Relaxed structures: Pm-3m ScRh3(100) on Fm-3m Cu(100)

4 cells of ScRh3(100) on 9 of Cu(100), with [001] along [011]; the film is strained by −2.7% and −2.7% in the plane and +3.1% along its normal. The learned potential PET-MAD placed the film on the substrate, for up to three pairs of terminations. DFT then relaxed up to 6 Å on each side of the interface, with the rest of the substrate held and the rest of the film rigid, and the same atoms of each slab alone.

The interface (63 Cu, 36 Rh and 12 Sc atoms), relaxed in r2SCAN+rVV10:
111
Lattice="7.5718 0 0 0 7.5718 0 0 0 35.84" pbc="T T F"
Cu 0 2.523 6.625
Cu 2.524 2.523 6.625
Cu 5.048 2.523 6.625
Cu 0 5.047 6.625
Cu 2.524 5.047 6.625
Cu 5.048 5.047 6.625
Cu 0 7.57 6.625
Cu 2.524 7.57 6.625
Cu 5.048 7.57 6.625
Cu 1.261 1.261 8.343
Cu 3.785 1.261 8.343
Cu 6.309 1.261 8.343
Cu 1.261 3.784 8.343
Cu 3.785 3.784 8.343
Cu 6.309 3.784 8.343
Cu 1.261 6.308 8.343
Cu 3.785 6.308 8.343
Cu 6.309 6.308 8.343
Cu 0.001 0.001 10.121
Cu 2.525 0.001 10.121
Cu 5.048 0.001 10.121
Cu 0.001 2.525 10.121
Cu 2.525 2.525 10.121
Cu 5.048 2.525 10.121
Cu 0.001 5.049 10.121
Cu 2.525 5.049 10.121
Cu 5.048 5.049 10.121
Cu 1.262 1.262 11.875
Cu 3.786 1.262 11.875
Cu 6.31 1.262 11.875
Cu 1.262 3.786 11.875
Cu 3.786 3.786 11.875
Cu 6.31 3.786 11.875
Cu 1.262 6.31 11.875
Cu 3.786 6.31 11.875
Cu 6.31 6.31 11.875
Cu 0.001 7.569 13.649
Cu 2.519 0 13.661
Cu 5.053 0 13.66
Cu 0.001 2.516 13.65
Cu 2.521 2.526 13.658
Cu 5.051 2.526 13.656
Cu 0 5.048 13.661
Cu 2.519 5.054 13.659
Cu 5.05 5.054 13.658
Cu 3.789 1.279 15.37
Cu 1.274 3.768 15.406
Cu 3.782 3.834 15.443
Cu 6.295 3.765 15.4
Cu 1.259 6.323 15.435
Cu 3.784 6.293 15.438
Cu 6.311 6.326 15.431
Cu 1.227 1.249 15.454
Cu 6.35 1.248 15.456
Cu 2.565 0.049 17.12
Cu 5.017 0.044 17.123
Cu 2.546 2.519 17.123
Cu 5.033 2.521 17.12
Cu 7.558 4.98 17.058
Cu 0.004 2.548 17.243
Cu 2.436 5.087 17.288
Cu 5.115 5.082 17.264
Cu 0.009 7.463 17.352
Rh 3.812 1.407 19.146
Rh 1.831 3.361 19.309
Rh 5.8 3.376 19.291
Rh 0.024 1.385 19.415
Rh 3.807 5.208 19.393
Rh 0.038 5.283 19.427
Rh 1.896 7.08 19.379
Rh 5.732 7.069 19.372
Sc 3.817 3.284 21.223
Rh 1.923 1.435 21.294
Rh 5.703 1.433 21.288
Sc 3.814 7.132 21.307
Sc 0.025 3.331 21.371
Rh 1.933 5.207 21.367
Rh 5.697 5.208 21.36
Sc 0.027 7.106 21.429
Rh 0.028 1.438 23.329
Rh 3.813 1.44 23.301
Rh 1.939 3.317 23.317
Rh 5.688 3.315 23.315
Rh 3.816 5.202 23.315
Rh 1.94 7.111 23.335
Rh 5.686 7.113 23.333
Rh 0.027 5.207 23.357
Rh 1.92 1.429 25.334
Rh 5.706 1.429 25.334
Sc 0.027 3.323 25.316
Sc 3.813 3.323 25.316
Rh 1.92 5.215 25.334
Rh 5.706 5.215 25.334
Sc 0.027 7.109 25.316
Sc 3.813 7.109 25.316
Rh 0.029 1.428 27.315
Rh 3.815 1.428 27.315
Rh 1.921 3.32 27.315
Rh 5.707 3.32 27.315
Rh 0.029 5.214 27.315
Rh 3.815 5.214 27.315
Rh 1.921 7.106 27.315
Rh 5.707 7.106 27.315
Rh 1.924 1.427 29.276
Rh 5.71 1.427 29.276
Sc 0.031 3.321 29.305
Sc 3.817 3.321 29.305
Rh 1.924 5.213 29.276
Rh 5.71 5.213 29.276
Sc 0.031 7.107 29.305
Sc 3.817 7.107 29.305

The strained slab of Pm-3m ScRh3(100) alone (36 Rh and 12 Sc atoms), relaxed in r2SCAN+rVV10:
48
Lattice="7.5718 0 0 0 7.5718 0 0 0 23.04" pbc="T T F"
Rh 0.027 1.434 6.543
Rh 3.813 1.434 6.543
Rh 1.92 3.327 6.543
Rh 5.706 3.327 6.543
Rh 0.027 5.22 6.543
Rh 3.813 5.22 6.543
Rh 1.92 7.113 6.543
Rh 5.706 7.113 6.543
Rh 1.92 1.434 8.526
Rh 5.705 1.434 8.526
Sc 0.027 3.327 8.476
Sc 3.812 3.327 8.476
Rh 1.92 5.22 8.526
Rh 5.705 5.22 8.526
Sc 0.027 7.113 8.476
Sc 3.812 7.113 8.476
Rh 0.027 1.434 10.484
Rh 3.812 1.434 10.484
Rh 1.919 3.327 10.484
Rh 5.705 3.327 10.484
Rh 0.027 5.22 10.484
Rh 3.812 5.22 10.484
Rh 1.919 7.113 10.484
Rh 5.705 7.113 10.484
Rh 1.919 1.434 12.492
Rh 5.705 1.434 12.492
Sc 0.026 3.328 12.473
Sc 3.812 3.328 12.473
Rh 1.919 5.22 12.492
Rh 5.705 5.22 12.492
Sc 0.026 7.114 12.473
Sc 3.812 7.114 12.473
Rh 0.028 1.434 14.473
Rh 3.814 1.434 14.473
Rh 1.92 3.325 14.472
Rh 5.706 3.325 14.472
Rh 0.028 5.22 14.473
Rh 3.814 5.22 14.473
Rh 1.92 7.111 14.472
Rh 5.706 7.111 14.472
Rh 1.923 1.433 16.434
Rh 5.709 1.433 16.434
Rh 1.923 5.219 16.434
Rh 5.709 5.219 16.434
Sc 0.03 3.326 16.462
Sc 3.816 3.326 16.462
Sc 0.03 7.112 16.462
Sc 3.816 7.112 16.462

The interface (63 Cu, 36 Rh and 12 Sc atoms), relaxed in r2SCAN+rVV10:
111
Lattice="7.5718 0 0 0 7.5718 0 0 0 35.84" pbc="T T F"
Cu 0 2.523 6.578
Cu 2.524 2.523 6.578
Cu 5.048 2.523 6.578
Cu 0 5.047 6.578
Cu 2.524 5.047 6.578
Cu 5.048 5.047 6.578
Cu 0 7.57 6.578
Cu 2.524 7.57 6.578
Cu 5.048 7.57 6.578
Cu 1.261 1.261 8.296
Cu 3.785 1.261 8.296
Cu 6.309 1.261 8.296
Cu 1.261 3.784 8.296
Cu 3.785 3.784 8.296
Cu 6.309 3.784 8.296
Cu 1.261 6.308 8.296
Cu 3.785 6.308 8.296
Cu 6.309 6.308 8.296
Cu 0.001 0.001 10.074
Cu 2.525 0.001 10.074
Cu 5.048 0.001 10.074
Cu 0.001 2.525 10.074
Cu 2.525 2.525 10.074
Cu 5.048 2.525 10.074
Cu 0.001 5.049 10.074
Cu 2.525 5.049 10.074
Cu 5.048 5.049 10.074
Cu 1.262 1.262 11.828
Cu 3.786 1.262 11.828
Cu 6.31 1.262 11.828
Cu 1.262 3.786 11.828
Cu 3.786 3.786 11.828
Cu 6.31 3.786 11.828
Cu 1.262 6.31 11.828
Cu 3.786 6.31 11.828
Cu 6.31 6.31 11.828
Cu 2.521 0.001 13.599
Cu 5.059 0.001 13.596
Cu 7.56 0.001 13.595
Cu 2.521 2.535 13.595
Cu 5.048 2.527 13.606
Cu 7.569 2.525 13.608
Cu 2.522 5.036 13.596
Cu 5.048 5.047 13.605
Cu 7.569 5.047 13.607
Cu 1.249 1.271 15.345
Cu 3.792 1.276 15.337
Cu 6.304 3.789 15.334
Cu 1.247 6.302 15.341
Cu 3.795 6.299 15.332
Cu 6.309 1.229 15.404
Cu 1.293 3.785 15.403
Cu 3.748 3.786 15.407
Cu 6.31 6.346 15.406
Cu 2.531 7.566 16.999
Cu 5.059 2.538 17.086
Cu 7.549 2.546 17.082
Cu 5.056 5.042 17.085
Cu 7.555 5.03 17.084
Cu 0.116 0.004 17.236
Cu 4.927 0.005 17.207
Cu 2.515 2.404 17.228
Cu 2.517 5.164 17.213
Rh 0.62 1.866 19.343
Rh 4.298 1.861 19.325
Rh 0.626 5.762 19.335
Rh 4.291 5.768 19.315
Sc 6.25 3.813 19.366
Sc 6.25 0.027 19.498
Sc 2.454 3.81 19.496
Sc 2.454 0.032 19.574
Rh 4.365 3.814 21.344
Rh 6.244 5.693 21.349
Rh 4.366 0.027 21.445
Rh 6.244 1.934 21.354
Rh 0.553 3.814 21.357
Rh 2.46 5.692 21.447
Rh 0.552 0.027 21.454
Rh 2.46 1.935 21.451
Sc 2.459 0.027 23.418
Sc 6.243 0.028 23.41
Rh 0.558 1.929 23.416
Rh 4.359 1.928 23.413
Sc 2.46 3.815 23.41
Sc 6.242 3.814 23.392
Rh 0.558 5.699 23.415
Rh 4.359 5.7 23.412
Rh 0.565 0.027 25.42
Rh 4.351 0.027 25.42
Rh 2.459 1.922 25.42
Rh 6.245 1.922 25.42
Rh 0.565 3.813 25.42
Rh 4.351 3.813 25.42
Rh 2.459 5.708 25.42
Rh 6.245 5.708 25.42
Sc 2.459 0.032 27.387
Sc 6.245 0.032 27.387
Rh 0.565 1.923 27.41
Rh 4.351 1.923 27.41
Sc 2.459 3.817 27.387
Sc 6.245 3.817 27.387
Rh 0.565 5.709 27.41
Rh 4.351 5.709 27.41
Rh 0.567 0.025 29.318
Rh 4.353 0.025 29.318
Rh 2.46 1.922 29.319
Rh 6.246 1.922 29.319
Rh 0.567 3.811 29.318
Rh 4.353 3.811 29.318
Rh 2.46 5.708 29.319
Rh 6.246 5.708 29.319

The strained slab of Pm-3m ScRh3(100) alone (36 Rh and 12 Sc atoms), relaxed in r2SCAN+rVV10:
48
Lattice="7.5718 0 0 0 7.5718 0 0 0 23.04" pbc="T T F"
Sc 2.45 0.03 6.453
Sc 6.236 0.03 6.453
Sc 2.45 3.816 6.453
Sc 6.236 3.816 6.453
Rh 0.558 1.922 6.655
Rh 4.344 1.922 6.655
Rh 0.558 5.708 6.655
Rh 4.344 5.708 6.655
Rh 0.557 0.029 8.558
Rh 4.343 0.029 8.558
Rh 2.451 1.923 8.557
Rh 6.236 1.923 8.557
Rh 0.557 3.815 8.558
Rh 4.343 3.815 8.558
Rh 2.451 5.708 8.557
Rh 6.236 5.708 8.557
Sc 2.45 0.03 10.545
Sc 6.236 0.03 10.545
Sc 2.45 3.816 10.545
Sc 6.236 3.816 10.545
Rh 0.557 1.922 10.589
Rh 4.343 1.922 10.589
Rh 0.557 5.708 10.589
Rh 4.343 5.708 10.589
Rh 0.557 0.028 12.563
Rh 4.343 0.028 12.563
Rh 2.451 1.924 12.563
Rh 6.237 1.924 12.563
Rh 0.557 3.814 12.563
Rh 4.343 3.814 12.563
Rh 2.451 5.709 12.563
Rh 6.237 5.709 12.563
Sc 2.451 0.033 14.53
Sc 6.237 0.033 14.53
Sc 2.451 3.819 14.53
Sc 6.237 3.819 14.53
Rh 0.557 1.925 14.553
Rh 4.343 1.925 14.553
Rh 0.557 5.71 14.553
Rh 4.343 5.71 14.553
Rh 0.559 0.026 16.461
Rh 4.345 0.026 16.461
Rh 2.452 1.923 16.462
Rh 6.238 1.923 16.462
Rh 0.559 3.812 16.461
Rh 4.345 3.812 16.461
Rh 2.452 5.709 16.462
Rh 6.238 5.709 16.462
